Relaxed point defects in SrLaGa4 (P6/mmm)

Each is one defect in a periodic cell, named by the atoms that it adds and removes. Nearby atoms may have rearranged, and its site needn't be the most stable one. Unless it was free, the lattice is the bulk crystal's, which may come from another functional.

One interstitial Be atom (BeGa48La12Sr12), relaxed in r2SCAN with the lattice free:
73
Lattice="0 0 9.2323 12.9564 7.4804 0 -12.9564 7.4804 0" pbc="T T T"
Sr -2.247 3.77 0.047
Sr 2.226 3.77 0.047
Sr -0.01 14.857 0.047
Ga -4.365 4.993 2.372
Ga -0.01 4.997 2.409
Ga 4.344 4.993 2.372
Ga -6.505 6.229 2.379
Ga -2.172 6.239 2.381
Ga 2.152 6.239 2.381
Ga 6.485 6.229 2.379
Ga -10.785 8.7 2.409
Ga -6.485 8.71 2.387
Ga -2.17 8.717 2.387
Ga 2.149 8.717 2.387
Ga 6.464 8.71 2.387
Ga 10.765 8.7 2.409
Ga -0.01 9.94 2.379
Ga -8.629 9.951 2.381
Ga -4.329 9.959 2.383
Ga 4.309 9.959 2.383
Ga 8.609 9.951 2.381
Ga -0.01 12.411 2.372
Ga -4.333 12.45 2.387
Ga 4.312 12.45 2.387
Ga -2.186 13.687 2.381
Ga 2.165 13.687 2.381
Ga -0.01 2.479 2.768
La -2.33 3.818 4.525
La 2.309 3.818 4.525
La -0.01 14.761 4.525
La -8.637 7.459 4.602
La -4.342 7.477 4.575
La -0.01 7.479 4.602
La 4.321 7.477 4.575
La 8.616 7.459 4.602
La -6.473 11.211 4.575
La -2.173 11.19 4.575
La 2.152 11.19 4.575
La 6.452 11.211 4.575
Be -0.01 2.479 5.258
Ga -2.077 1.285 6.624
Ga 2.057 1.285 6.624
Ga -0.01 4.866 6.624
Ga -4.313 2.492 6.746
Ga 4.293 2.492 6.746
Ga -2.173 6.199 6.746
Ga 2.153 6.199 6.746
Ga -2.151 13.706 6.746
Ga 2.13 13.706 6.746
Ga -4.353 4.986 6.774
Ga 4.333 4.986 6.774
Ga -6.499 6.225 6.767
Ga 6.478 6.225 6.767
Ga -6.503 8.723 6.766
Ga -2.171 8.694 6.766
Ga 2.151 8.694 6.766
Ga 6.483 8.723 6.766
Ga -0.01 9.947 6.767
Ga -4.329 9.959 6.769
Ga 4.309 9.959 6.769
Ga -0.01 12.425 6.774
Ga -4.313 12.46 6.766
Ga 4.292 12.46 6.766
Ga -0.01 2.479 7.49
Sr -0.01 7.446 9.164
Sr -8.665 7.475 9.164
Sr -4.336 7.474 9.193
Sr 4.315 7.474 9.193
Sr 8.644 7.475 9.164
Sr -6.478 11.208 9.193
Sr -2.173 11.196 9.193
Sr 2.153 11.196 9.193
Sr 6.457 11.208 9.193
